Relaxed surfaces of Zn2Sn2SbP3 (P2221)

Miller indices refer to the conventional cell with roughly a = 5.8 Å, b = 5.8 Å, c = 11.6 Å. A slab's termination, or an adsorbate's site, needn't be the most stable one. Unless it was free, the lattice is the bulk crystal's, which may come from another functional.

A (001) slab (12 P, 4 Sb, 8 Sn and 8 Zn atoms), relaxed in r2SCAN:
32
Lattice="5.8228 0 0 0 11.6198 0 0 0 25.9401" pbc="T T F"
P 4.141 8.602 7.059
Sb 0.095 7.112 8.137
Sn 4.394 4.497 8.354
Zn 2.658 7.478 8.397
Sn 4.86 10.436 8.72
Zn 0.877 0.801 9.175
P 0.037 2.874 9.904
P 2.83 11.437 9.993
P 2.904 5.79 10.065
P 0.04 8.585 10.257
Zn 1.498 4.217 11.257
Sn 4.253 1.48 11.354
Zn 1.722 9.883 11.444
Sn 4.267 7.193 11.684
P 2.865 2.988 12.804
Sb 5.762 11.266 12.835
Sb 0.061 5.456 13.105
P 2.958 8.798 13.136
Sn 1.556 1.383 14.256
Zn 4.1 4.073 14.496
Sn 1.57 7.29 14.586
Zn 4.325 10.027 14.683
P 5.783 2.775 15.683
P 2.993 5.627 15.947
P 2.918 11.6 15.875
P 5.785 8.684 16.036
Zn 4.946 6.611 16.765
Sn 0.962 4.626 17.22
Zn 3.165 1.668 17.543
Sn 1.429 10.307 17.586
Sb 5.728 1.302 17.803
P 1.682 2.792 18.881

A (001) slab (6 P, 2 Sb, 4 Sn and 4 Zn atoms), relaxed in r2SCAN with the first 8 atoms held:
16
Lattice="5.8099 0 0 0 5.8228 0 0 0 24.4439" pbc="T T F"
Zn 4.248 4.251 9.901
Sn 1.484 1.498 9.978
Sb 5.56 0 11.474
P 3.004 2.911 11.474
Zn 4.248 1.571 13.047
Sn 1.484 4.325 12.97
P 2.905 0.081 14.389
P 0 2.794 14.389
Sn 3.869 2.092 7.071
Zn 1.905 4.081 7.836
P 3.056 0.1 8.544
P 5.809 3.009 8.536
Zn 1.617 1.637 15.713
Sn 4.424 4.386 15.878
P 2.49 3.301 17.189
Sb 0.931 5.255 17.4

A (010) slab (12 P, 4 Sb, 8 Sn and 8 Zn atoms), relaxed in r2SCAN:
32
Lattice="5.8099 0 0 0 11.6601 0 0 0 26.0867" pbc="T T F"
Sb 0.533 5.091 7.012
P 2.234 3.159 7.346
Sn 4.207 4.229 8.739
Sn 0.98 1.307 8.759
Zn 1.144 6.81 8.93
Zn 4.943 10.913 9.198
P 0.097 8.794 9.879
P 2.96 0.179 10.079
P 2.86 5.851 10.192
P 5.658 2.919 10.387
Zn 1.486 4.274 11.462
Sn 4.382 7.412 11.492
Sn 1.623 10.184 11.488
Zn 4.125 1.628 11.583
Sb 5.6 0.01 13.001
P 2.803 2.97 13.012
Sb 0.21 5.841 13.086
P 3.007 8.801 13.075
Zn 1.685 7.458 14.504
Sn 1.428 1.581 14.594
Sn 4.187 4.354 14.598
Zn 4.324 10.104 14.625
P 0.152 8.749 15.7
P 2.95 0.021 15.895
P 2.85 6.009 16.008
P 5.712 2.964 16.208
Zn 0.867 5.083 16.889
Zn 4.666 0.98 17.156
Sn 4.83 7.137 17.328
Sn 1.603 10.059 17.348
P 3.576 8.989 18.741
Sb 5.277 10.921 19.074

A (100) slab (12 P, 4 Sb, 8 Sn and 8 Zn atoms), relaxed in r2SCAN:
32
Lattice="5.8228 0 0 0 11.6601 0 0 0 25.8998" pbc="T T F"
P 1.634 8.57 7.076
Sn 4.64 0.897 8.233
Sb 5.726 7.073 8.188
Zn 3.193 7.474 8.311
Sn 1.01 10.446 8.776
Zn 0.961 4.755 9.224
P 0.053 2.723 9.868
P 2.875 5.792 10.044
P 3.005 11.49 10.028
P 5.767 8.589 10.283
Zn 1.665 1.45 11.179
Sn 4.386 4.153 11.396
Zn 4.057 9.897 11.422
Sn 1.526 7.193 11.725
Sb 0.073 11.446 12.554
P 2.772 2.788 12.781
P 3.051 8.619 13.119
Sb 5.75 5.616 13.346
Sn 4.297 1.363 14.175
Zn 1.766 4.066 14.477
Sn 1.437 9.983 14.504
Zn 4.158 7.28 14.721
P 0.056 2.759 15.616
P 2.818 5.66 15.871
P 2.948 11.623 15.855
P 5.77 8.553 16.032
Zn 4.862 10.585 16.676
Sn 4.813 4.616 17.124
Zn 2.629 1.644 17.589
Sb 0.097 1.243 17.712
Sn 1.183 6.727 17.667
P 4.189 2.74 18.824

A (011) slab (24 P, 8 Sb, 16 Sn and 16 Zn atoms), relaxed in r2SCAN:
64
Lattice="11.6198 0 0 0 13.0331 0 0 0 24.6987" pbc="T T F"
Sb 0.787 7.219 7.268
P 3.787 1.731 7.623
Zn 3.029 3.821 7.869
P 0.2 11.653 8.123
P 8.46 5.534 8.319
P 5.603 11.572 8.268
Zn 9.945 3.879 8.402
Zn 1.338 9.616 8.427
Sn 7.499 0.394 8.532
P 2.598 5.917 8.593
Zn 6.993 9.853 8.692
Sn 4.75 7.554 8.923
Sn 1.813 0.508 8.96
Sn 10.314 7.106 9.206
Sb 5.474 2.224 9.57
Sb 11.602 2.534 9.695
P 8.837 9.098 9.801
P 2.967 9.086 9.983
Sn 10.298 11.238 10.213
Sn 7.071 4.627 10.282
Sn 4.32 11.164 10.421
Sn 1.426 4.769 10.635
P 8.682 0.053 10.891
P 2.864 0.07 11.205
P 5.713 6.571 11.151
P 11.559 6.622 11.387
Zn 7.35 8.263 11.612
Zn 10.032 1.812 11.748
Zn 4.093 1.991 11.815
Zn 1.693 8.304 11.828
P 8.73 3.822 12.167
Sb 0.284 10.428 12.322
Sb 6.094 10.409 12.376
P 2.92 3.982 12.531
Zn 9.903 5.813 12.883
Zn 7.503 12.534 12.871
Zn 4.222 5.993 12.95
Zn 1.54 12.574 13.087
P 5.749 1.183 13.312
P 11.523 1.233 13.548
P 8.673 7.735 13.494
P 2.872 7.752 13.808
Sn 7.236 3.035 14.064
Sn 10.13 9.674 14.278
Sn 1.261 3.177 14.417
Sn 4.488 9.6 14.485
P 8.776 11.751 14.716
P 3.027 11.739 14.898
Sb 5.792 5.27 15.003
Sb 11.284 5.581 15.128
Sn 4.504 0.699 15.493
Sn 7.623 7.296 15.738
Sn 10.56 0.25 15.776
Zn 1.183 10.984 16.006
P 8.408 1.887 16.105
Sn 1.689 7.411 16.167
Zn 4.135 3.925 16.297
Zn 7.148 11.222 16.272
P 2.65 2.27 16.38
P 11.413 9.265 16.43
P 6.01 9.184 16.575
Zn 8.838 3.984 16.83
P 9.597 6.073 17.076
Sb 6.597 0.585 17.431

A (101) slab (12 P, 4 Sb, 8 Sn and 8 Zn atoms), relaxed in r2SCAN with the first 14 atoms held:
32
Lattice="5.8228 0 0 0 13.0274 0 0 0 24.4849" pbc="T T F"
P 2.794 0.018 10.344
P 5.742 6.532 10.344
Sn 1.498 4.628 10.983
Sn 4.325 11.114 11.039
P 2.911 9.097 11.732
Sb 0 2.516 11.868
Zn 4.251 7.134 12.145
Zn 1.571 0.523 12.34
P 3.028 5.236 12.944
P 0.081 11.75 12.944
Zn 1.571 9.949 13.548
Zn 4.251 3.338 13.743
Sb 0 7.957 14.02
P 2.911 1.376 14.155
P 5.609 1.354 7.492
P 3.335 8.307 7.895
Zn 1.284 2.964 7.96
Sb 5.188 10.062 8.475
Zn 1.162 0.072 8.768
Zn 4.102 6.308 8.751
P 2.963 4.155 8.895
Sn 4.298 2.006 9.605
Sn 1.474 8.522 9.701
Sn 1.474 5.792 14.915
Sn 4.432 12.457 14.895
P 0.054 3.711 15.465
P 2.616 10.75 15.479
Sn 1.903 1.966 16.483
Zn 4.356 4.993 16.52
Sn 4.289 8.678 16.535
Sb 0.832 12.144 16.793
P 2.78 6.511 16.948
